Relaxed surfaces of Zr2Co2Ga3Al7 (Cmm2)

Miller indices refer to the conventional cell with roughly a = 8.2 Å, b = 8.2 Å, c = 6.7 Å. A slab's termination, or an adsorbate's site, needn't be the most stable one. Unless it was free, the lattice is the bulk crystal's, which may come from another functional.

A (001) slab (28 Al, 8 Co, 12 Ga and 8 Zr atoms), relaxed in r2SCAN with the first 20 atoms held:
56
Lattice="8.156 0 0 0 8.1644 0 0 0 26.2977" pbc="T T F"
Zr 2.023 0 12.141
Zr 6.133 0 12.141
Ga 4.078 2.021 12.096
Ga 0 2.061 12.096
Zr 2.055 4.082 12.141
Zr 6.101 4.082 12.141
Ga 0 6.104 12.096
Ga 4.078 6.143 12.096
Ga 0 0 14.157
Al 4.078 0 14.171
Al 2.039 2.041 14.177
Al 6.117 2.041 14.177
Al 0 4.082 14.171
Ga 4.078 4.082 14.157
Al 2.039 6.123 14.177
Al 6.117 6.123 14.177
Co 2.044 0 15.458
Co 6.112 0 15.458
Co 2.034 4.082 15.458
Co 6.122 4.082 15.458
Al 4.078 0.452 7.531
Al 0 4.534 7.531
Al 1.458 2.029 7.556
Al 6.698 2.029 7.556
Ga 4.078 3.298 7.585
Al 2.62 6.111 7.556
Al 5.536 6.111 7.556
Ga 0 7.38 7.585
Co 2.044 4.078 8.777
Co 6.112 4.078 8.777
Co 2.034 8.16 8.777
Co 6.122 8.16 8.777
Al 0 0.177 10.009
Al 2.192 2.037 10.037
Al 5.964 2.037 10.037
Al 0 3.93 10.031
Al 4.078 4.259 10.009
Al 1.886 6.119 10.037
Al 6.27 6.119 10.037
Al 4.078 8.013 10.031
Al 0 0 16.732
Al 4.078 0.001 16.748
Al 0 4.083 16.748
Al 4.078 4.082 16.732
Al 2.039 2.041 16.755
Al 6.117 2.041 16.755
Al 2.039 6.123 16.755
Al 6.117 6.123 16.755
Zr 2.033 0 18.679
Zr 6.123 0 18.679
Zr 2.045 4.082 18.679
Zr 6.111 4.082 18.679
Ga 0 2.043 18.795
Ga 4.078 2.039 18.796
Ga 0 6.121 18.796
Ga 4.078 6.126 18.795

A (001) slab (28 Al, 8 Co, 12 Ga and 8 Zr atoms), relaxed in r2SCAN with the first 20 atoms held:
56
Lattice="5.7701 0 0 0.0119 11.5403 0 0 0 26.3074" pbc="T T F"
Co 4.326 1.446 10.862
Co 1.45 4.324 10.862
Co 4.332 7.216 10.862
Co 1.456 10.095 10.862
Al 0 0 12.128
Al 2.888 2.885 12.141
Al 0.006 5.77 12.128
Al 2.894 8.655 12.141
Al 2.885 0 12.151
Al 0.003 2.885 12.151
Al 2.891 5.77 12.151
Al 0.009 8.655 12.151
Zr 4.341 1.431 14.202
Ga 1.458 1.456 14.157
Zr 1.436 4.339 14.202
Ga 4.318 4.314 14.157
Ga 1.464 7.227 14.157
Zr 4.347 7.201 14.202
Zr 1.441 10.109 14.202
Ga 4.324 10.084 14.157
Ga 1.457 1.456 7.484
Ga 4.319 4.315 7.483
Ga 1.463 7.226 7.484
Ga 4.325 10.085 7.483
Zr 4.342 1.43 7.651
Zr 1.434 4.34 7.651
Zr 4.348 7.2 7.651
Zr 1.44 10.11 7.651
Ga 0 0 9.548
Ga 0.006 5.771 9.548
Al 2.885 0 9.574
Al 0.003 2.885 9.574
Al 2.888 2.885 9.564
Al 2.891 5.77 9.574
Al 0.009 8.656 9.574
Al 2.894 8.655 9.564
Al 2.768 0.108 16.289
Al 0.111 2.768 16.288
Al 2.999 2.996 16.288
Ga 5.674 5.668 16.261
Al 2.774 5.878 16.289
Al 0.117 8.538 16.288
Al 3.005 8.766 16.288
Ga 5.68 11.439 16.261
Co 4.316 1.435 17.539
Co 1.439 4.315 17.539
Co 4.322 7.205 17.539
Co 1.445 10.085 17.539
Al 0.368 0.368 18.762
Al 2.466 2.463 18.763
Al 5.359 3.263 18.779
Al 3.268 5.357 18.779
Al 0.374 6.138 18.762
Al 2.471 8.233 18.763
Al 5.365 9.033 18.779
Al 3.274 11.127 18.779

A (111) slab (21 Al, 6 Co, 9 Ga and 6 Zr atoms), relaxed in r2SCAN with the first 14 atoms held:
42
Lattice="5.7701 0 0 0.006 8.8093 0 0 0 26.4115" pbc="T T F"
Al 2.885 8.512 11.875
Al 5.77 8.495 11.86
Ga 1.452 2.172 12.088
Zr 4.335 2.19 12.137
Co 1.444 6.591 12.123
Al 2.882 4.676 12.367
Al 5.767 4.681 12.371
Al 2.882 6.615 14.048
Al 5.767 6.622 14.055
Zr 1.424 0.315 14.299
Ga 4.306 0.264 14.289
Co 4.32 4.706 14.298
Ga 5.764 2.775 14.538
Al 2.879 2.791 14.551
Al 2.885 3.392 7.404
Al 5.766 3.389 7.401
Ga 1.456 5.992 7.56
Al 0.008 8.48 7.751
Al 2.887 8.467 7.779
Co 1.439 1.605 7.896
Zr 4.34 5.928 7.903
Al 2.899 1.531 9.647
Al 5.744 1.537 9.647
Ga 4.312 4.032 9.93
Zr 1.43 4.071 9.993
Co 4.326 8.455 9.97
Ga 0.046 6.574 10.13
Al 2.825 6.602 10.143
Al 2.921 4.705 16.285
Al 5.719 4.69 16.266
Zr 4.327 7.236 16.427
Co 1.439 2.838 16.454
Ga 1.442 7.231 16.469
Al 0.016 0.946 16.778
Al 2.866 0.953 16.774
Co 4.327 0.878 18.533
Zr 1.416 5.391 18.542
Al 2.865 2.824 18.633
Al 5.753 2.841 18.64
Ga 4.295 5.288 18.823
Ga 0.014 7.904 19.042
Al 2.869 7.909 19.007

A (112) slab (28 Al, 8 Co, 12 Ga and 8 Zr atoms), relaxed in r2SCAN with the first 24 atoms held:
56
Lattice="5.7701 0 0 0.0119 13.3224 0 0 0 25.8809" pbc="T T F"
Ga 4.312 2.043 10.755
Zr 1.43 2.088 10.782
Co 1.45 8.731 10.779
Al 2.891 10.627 11.173
Al 5.776 10.616 11.154
Al 2.885 4.345 11.83
Ga 5.77 4.334 11.812
Co 4.326 6.237 12.218
Ga 1.464 12.891 12.183
Zr 4.347 12.891 12.235
Al 2.888 8.123 12.606
Al 5.773 8.128 12.615
Al 2.882 1.842 13.266
Al 5.767 1.845 13.272
Ga 4.318 10.367 13.638
Co 1.444 3.732 13.662
Zr 1.436 10.412 13.665
Al 5.77 5.617 14.037
Al 2.885 5.629 14.056
Al 2.891 12.669 14.713
Ga 5.776 12.658 14.695
Co 4.32 1.239 15.101
Ga 1.458 7.892 15.066
Zr 4.341 7.893 15.118
Al 2.914 12.021 7.55
Al 0.136 11.884 7.603
Ga 4.31 7.211 7.936
Co 1.449 0.446 8.072
Al 2.916 2.267 8.106
Al 5.764 2.282 8.097
Zr 1.429 7.06 8.068
Ga 0.028 9.362 8.765
Al 2.881 9.389 8.816
Ga 1.463 4.494 9.12
Zr 4.345 4.559 9.349
Co 4.339 11.263 9.328
Al 2.886 13.148 9.784
Al 5.748 13.182 9.754
Al 2.913 6.85 10.381
Al 5.743 6.86 10.39
Al 0.02 3.122 15.498
Al 2.846 3.109 15.496
Al 0.042 10.104 16.123
Al 2.896 10.132 16.094
Zr 1.426 5.418 16.546
Co 1.446 12.026 16.563
Ga 4.31 5.451 16.683
Al 2.897 0.587 17.08
Al 5.757 0.602 17.051
Zr 4.319 2.938 17.822
Ga 0.034 7.665 17.819
Al 2.843 7.698 17.76
Co 4.334 9.496 17.799
Ga 1.437 2.759 17.932
Al 2.908 11.279 18.313
Al 5.66 11.38 18.286

A (100) slab (21 Al, 6 Co, 9 Ga and 6 Zr atoms), relaxed in r2SCAN with the first 14 atoms held:
42
Lattice="6.6565 0 0 0 8.156 0 0 0 25.2253" pbc="T T F"
Ga 6.614 0 11.622
Al 2.039 2.039 11.602
Al 4.609 2.039 11.602
Ga 6.614 4.078 11.582
Al 2.039 6.117 11.602
Al 4.609 6.117 11.602
Al 2.032 0 13.643
Al 4.599 0 13.643
Co 3.32 2.034 13.643
Zr 0.003 2.055 13.643
Ga 2.018 4.078 13.643
Al 4.586 4.078 13.643
Zr 0.003 6.101 13.643
Co 3.32 6.122 13.643
Ga 6.639 0 7.377
Ga 6.649 4.078 7.418
Al 1.93 2.028 7.459
Al 4.722 2.046 7.468
Al 1.93 6.128 7.459
Al 4.722 6.11 7.468
Ga 1.995 0 9.489
Al 4.613 0 9.459
Co 3.325 2.043 9.511
Al 2.011 4.078 9.458
Al 4.629 4.078 9.461
Co 3.325 6.113 9.511
Zr 0.002 2.017 9.675
Zr 0.002 6.139 9.675
Ga 6.63 0 15.678
Al 2.053 2.036 15.694
Al 4.596 2.043 15.697
Ga 6.632 4.078 15.723
Al 2.053 6.12 15.694
Al 4.596 6.113 15.697
Zr 0.009 2.008 17.612
Zr 0.009 6.148 17.612
Co 3.317 2.039 17.653
Co 3.317 6.117 17.653
Al 4.595 0 17.84
Al 2.021 4.078 17.84
Ga 1.995 0 17.915
Al 4.626 4.078 17.863

A (001) slab (28 Al, 8 Co, 12 Ga and 8 Zr atoms), relaxed in r2SCAN with the first 28 atoms held:
56
Lattice="8.156 0 0 0 8.1644 0 0 0 26.2977" pbc="T T F"
Ga 0 2.043 6.253
Ga 4.078 2.039 6.252
Ga 0 6.121 6.252
Ga 4.078 6.126 6.253
Zr 2.033 0 6.368
Zr 6.123 0 6.368
Zr 2.045 4.082 6.368
Zr 6.111 4.082 6.368
Al 0 0 8.316
Al 4.078 0.001 8.3
Al 2.039 2.041 8.293
Al 6.117 2.041 8.293
Al 0 4.083 8.3
Al 4.078 4.082 8.316
Al 2.039 6.123 8.293
Al 6.117 6.123 8.293
Co 2.044 0 9.59
Co 6.112 0 9.59
Co 2.034 4.082 9.59
Co 6.122 4.082 9.59
Ga 0 0 10.891
Al 4.078 0 10.877
Al 2.039 2.041 10.871
Al 6.117 2.041 10.871
Al 0 4.082 10.877
Ga 4.078 4.082 10.891
Al 2.039 6.123 10.871
Al 6.117 6.123 10.871
Zr 2.024 0.001 12.923
Zr 6.132 0.001 12.923
Ga 4.078 2.022 12.937
Ga 0 2.06 12.938
Zr 2.054 4.083 12.923
Zr 6.102 4.083 12.923
Ga 0 6.104 12.937
Ga 4.078 6.143 12.938
Al 0 0.185 15.047
Al 2.2 2.038 15.018
Al 5.956 2.038 15.018
Al 0 3.922 15.024
Al 4.078 4.267 15.047
Al 1.878 6.12 15.018
Al 6.278 6.12 15.018
Al 4.078 8.004 15.024
Co 2.045 4.081 16.277
Co 6.111 4.081 16.277
Co 2.033 8.163 16.277
Co 6.123 8.163 16.277
Al 4.078 0.461 17.522
Al 1.45 2.032 17.495
Al 6.706 2.032 17.495
Ga 4.078 3.298 17.47
Al 0 4.543 17.522
Al 2.628 6.114 17.495
Al 5.528 6.114 17.495
Ga 0 7.38 17.47

A (001) slab with H added as an adsorbate (28 Al, 8 Co, 12 Ga, 1 H and 8 Zr atoms), relaxed in r2SCAN with the first 28 atoms held:
57
Lattice="8.156 0 0 0 8.1644 0 0 0 26.2977" pbc="T T F"
Ga 0 2.043 6.253
Ga 4.078 2.039 6.252
Ga 0 6.121 6.252
Ga 4.078 6.126 6.253
Zr 2.033 0 6.368
Zr 6.123 0 6.368
Zr 2.045 4.082 6.368
Zr 6.111 4.082 6.368
Al 0 0 8.316
Al 4.078 0.001 8.3
Al 2.039 2.041 8.293
Al 6.117 2.041 8.293
Al 0 4.083 8.3
Al 4.078 4.082 8.316
Al 2.039 6.123 8.293
Al 6.117 6.123 8.293
Co 2.044 0 9.59
Co 6.112 0 9.59
Co 2.034 4.082 9.59
Co 6.122 4.082 9.59
Ga 0 0 10.891
Al 4.078 0 10.877
Al 2.039 2.041 10.871
Al 6.117 2.041 10.871
Al 0 4.082 10.877
Ga 4.078 4.082 10.891
Al 2.039 6.123 10.871
Al 6.117 6.123 10.871
Zr 2.033 0.001 12.93
Zr 6.123 0.001 12.93
Ga 4.078 2.024 12.94
Ga 0 2.062 12.928
Zr 2.058 4.082 12.932
Zr 6.098 4.082 12.932
Ga 0 6.104 12.934
Ga 4.078 6.142 12.937
Al 0 0.163 14.984
Al 2.189 2.041 15.021
Al 5.967 2.041 15.021
Al 0 3.939 15.013
Al 1.864 6.122 15.02
Al 6.292 6.122 15.02
Al 4.078 7.997 15.034
Al 4.078 4.277 15.05
Co 2.041 4.087 16.285
Co 6.115 4.087 16.285
Co 2.025 8.164 16.296
Co 6.131 8.164 16.296
Al 2.719 6.111 17.445
Al 5.437 6.111 17.445
Al 4.078 0.49 17.527
Al 1.503 2.052 17.519
Al 6.653 2.052 17.519
Ga 4.078 3.311 17.474
Al 0 4.453 17.519
Ga 0 7.709 17.465
H 0 6.021 18.377

A (001) slab with H added as an adsorbate (28 Al, 8 Co, 12 Ga, 1 H and 8 Zr atoms), relaxed in r2SCAN with the first 28 atoms held:
57
Lattice="8.156 0 0 0 8.1644 0 0 0 26.2977" pbc="T T F"
Al 4.078 0.452 6.281
Al 1.458 2.029 6.306
Al 6.698 2.029 6.306
Ga 4.078 3.298 6.335
Al 0 4.534 6.281
Al 2.62 6.111 6.306
Al 5.536 6.111 6.306
Ga 0 7.38 6.335
Co 2.044 4.078 7.527
Co 6.112 4.078 7.527
Co 2.034 8.16 7.527
Co 6.122 8.16 7.527
Al 0 0.177 8.759
Al 2.192 2.037 8.787
Al 5.964 2.037 8.787
Al 0 3.93 8.781
Al 4.078 4.259 8.759
Al 1.886 6.119 8.787
Al 6.27 6.119 8.787
Al 4.078 8.013 8.781
Ga 4.078 2.021 10.846
Ga 0 2.061 10.846
Ga 0 6.104 10.846
Ga 4.078 6.143 10.846
Zr 2.023 0 10.891
Zr 6.133 0 10.891
Zr 2.055 4.082 10.891
Zr 6.101 4.082 10.891
Al 4.076 0.014 12.933
Al 6.131 2.04 12.933
Al 0.003 4.093 12.933
Ga 4.076 4.064 12.921
Al 2.051 6.123 12.921
Al 6.105 6.123 12.923
Ga 0.003 8.154 12.921
Al 2.025 2.04 12.96
Co 2.045 0.001 14.223
Co 6.111 0.005 14.2
Co 2.033 4.08 14.223
Co 6.124 4.076 14.2
Al 0 0.009 15.496
Al 4.08 0.019 15.513
Al 6.113 2.04 15.51
Al 0 4.071 15.512
Al 4.08 4.063 15.497
Al 2.046 6.123 15.473
Al 6.111 6.123 15.482
Al 2.043 2.04 15.556
Zr 6.116 4.083 17.45
Zr 6.128 8.162 17.45
Ga 0.025 2.041 17.544
Zr 2.043 4.201 17.489
Ga 4.169 6.124 17.501
Zr 2.03 8.043 17.489
Ga 4.052 2.039 17.556
Ga 8.045 6.12 17.563
H 1.823 6.12 18.44

A (001) slab with H added as an adsorbate (28 Al, 8 Co, 12 Ga, 1 H and 8 Zr atoms), relaxed in r2SCAN with the first 28 atoms held:
57
Lattice="8.156 0 0 0 8.1644 0 0 0 26.2977" pbc="T T F"
Ga 0 2.043 6.253
Ga 4.078 2.039 6.252
Ga 0 6.121 6.252
Ga 4.078 6.126 6.253
Zr 2.033 0 6.368
Zr 6.123 0 6.368
Zr 2.045 4.082 6.368
Zr 6.111 4.082 6.368
Al 0 0 8.316
Al 4.078 0.001 8.3
Al 2.039 2.041 8.293
Al 6.117 2.041 8.293
Al 0 4.083 8.3
Al 4.078 4.082 8.316
Al 2.039 6.123 8.293
Al 6.117 6.123 8.293
Co 2.044 0 9.59
Co 6.112 0 9.59
Co 2.034 4.082 9.59
Co 6.122 4.082 9.59
Ga 0 0 10.891
Al 4.078 0 10.877
Al 2.039 2.041 10.871
Al 6.117 2.041 10.871
Al 0 4.082 10.877
Ga 4.078 4.082 10.891
Al 2.039 6.123 10.871
Al 6.117 6.123 10.871
Zr 2.027 0.004 12.935
Zr 6.129 0.004 12.935
Ga 4.078 2.021 12.934
Ga 0 2.06 12.937
Zr 2.045 4.081 12.925
Zr 6.111 4.081 12.925
Ga 0 6.109 12.939
Ga 4.078 6.143 12.947
Al 0 0.177 15.032
Al 2.197 2.043 15.02
Al 5.959 2.043 15.02
Al 0 3.944 15.029
Al 4.078 4.186 14.96
Al 1.918 6.124 15.004
Al 6.238 6.124 15.004
Al 4.078 8.065 15.069
Co 2.026 0.007 16.272
Co 6.13 0.007 16.272
Co 2.05 4.086 16.293
Co 6.106 4.086 16.293
Al 1.387 2.023 17.464
Al 6.769 2.023 17.464
Ga 4.078 3.973 17.495
Al 0 4.531 17.543
Al 2.445 6.16 17.535
Al 5.711 6.16 17.535
Ga 0 7.46 17.479
Al 4.078 0.251 17.654
H 4.078 1.194 18.973

A (001) slab with N added as an adsorbate (28 Al, 8 Co, 12 Ga, 1 N and 8 Zr atoms), relaxed in r2SCAN with the first 28 atoms held:
57
Lattice="8.156 0 0 0 8.1644 0 0 0 26.2977" pbc="T T F"
Ga 0 2.043 6.253
Ga 4.078 2.039 6.252
Ga 0 6.121 6.252
Ga 4.078 6.126 6.253
Zr 2.033 0 6.368
Zr 6.123 0 6.368
Zr 2.045 4.082 6.368
Zr 6.111 4.082 6.368
Al 0 0 8.316
Al 4.078 0.001 8.3
Al 2.039 2.041 8.293
Al 6.117 2.041 8.293
Al 0 4.083 8.3
Al 4.078 4.082 8.316
Al 2.039 6.123 8.293
Al 6.117 6.123 8.293
Co 2.044 0 9.59
Co 6.112 0 9.59
Co 2.034 4.082 9.59
Co 6.122 4.082 9.59
Ga 0 0 10.891
Al 4.078 0 10.877
Al 2.039 2.041 10.871
Al 6.117 2.041 10.871
Al 0 4.082 10.877
Ga 4.078 4.082 10.891
Al 2.039 6.123 10.871
Al 6.117 6.123 10.871
Ga 4.078 2.019 12.929
Ga 0 2.054 12.944
Zr 2.046 4.085 12.926
Zr 6.11 4.085 12.926
Ga 4.078 6.141 12.95
Zr 2.024 8.158 12.928
Zr 6.132 8.158 12.928
Ga 0 6.105 12.962
Al 4.078 0.116 15.031
Al 1.919 2.039 15.002
Al 6.237 2.039 15.002
Al 4.078 3.952 14.991
Al 2.149 6.138 15.043
Al 6.007 6.138 15.043
Al 0 4.172 15.059
Al 0 8.012 15.091
Co 2.083 4.08 16.221
Co 6.073 4.08 16.221
Co 2.036 0.027 16.296
Co 6.12 0.027 16.296
Ga 0 0.999 17.458
Al 2.601 2.101 17.51
Al 5.555 2.101 17.51
Ga 4.078 4.804 17.477
Al 1.529 6.166 17.579
Al 6.627 6.166 17.579
Al 4.078 7.777 17.563
Al 0 3.882 17.669
N 0 5.593 18.407

A (001) slab (28 Al, 8 Co, 12 Ga and 8 Zr atoms), relaxed in r2SCAN with the first 28 atoms held:
56
Lattice="8.156 0 0 0 8.1644 0 0 0 26.2977" pbc="T T F"
Ga 0 2.043 6.253
Ga 4.078 2.039 6.252
Ga 0 6.121 6.252
Ga 4.078 6.126 6.253
Zr 2.033 0 6.368
Zr 6.123 0 6.368
Zr 2.045 4.082 6.368
Zr 6.111 4.082 6.368
Al 0 0 8.316
Al 4.078 0.001 8.3
Al 2.039 2.041 8.293
Al 6.117 2.041 8.293
Al 0 4.083 8.3
Al 4.078 4.082 8.316
Al 2.039 6.123 8.293
Al 6.117 6.123 8.293
Co 2.044 0 9.59
Co 6.112 0 9.59
Co 2.034 4.082 9.59
Co 6.122 4.082 9.59
Ga 0 0 10.891
Al 4.078 0 10.877
Al 2.039 2.041 10.871
Al 6.117 2.041 10.871
Al 0 4.082 10.877
Ga 4.078 4.082 10.891
Al 2.039 6.123 10.871
Al 6.117 6.123 10.871
Ga 4.078 2.022 12.941
Ga 0 2.058 12.941
Zr 2.053 4.081 12.924
Zr 6.103 4.081 12.924
Ga 0 6.104 12.941
Ga 4.078 6.141 12.941
Zr 2.026 8.164 12.924
Zr 6.13 8.164 12.924
Al 4.078 0.147 15.025
Al 1.887 2.042 15.018
Al 6.269 2.042 15.018
Al 4.078 3.905 15.045
Al 0 4.233 15.023
Al 2.191 6.127 15.018
Al 5.965 6.127 15.018
Al 0 7.991 15.045
Co 2.033 0.001 16.279
Co 6.123 0.001 16.279
Co 2.045 4.084 16.275
Co 6.111 4.084 16.275
Ga 0 0.78 17.479
Al 2.627 2.054 17.502
Al 5.529 2.054 17.502
Al 0 3.617 17.523
Ga 4.078 4.879 17.47
Al 1.446 6.132 17.5
Al 6.71 6.132 17.5
Al 4.078 7.711 17.531
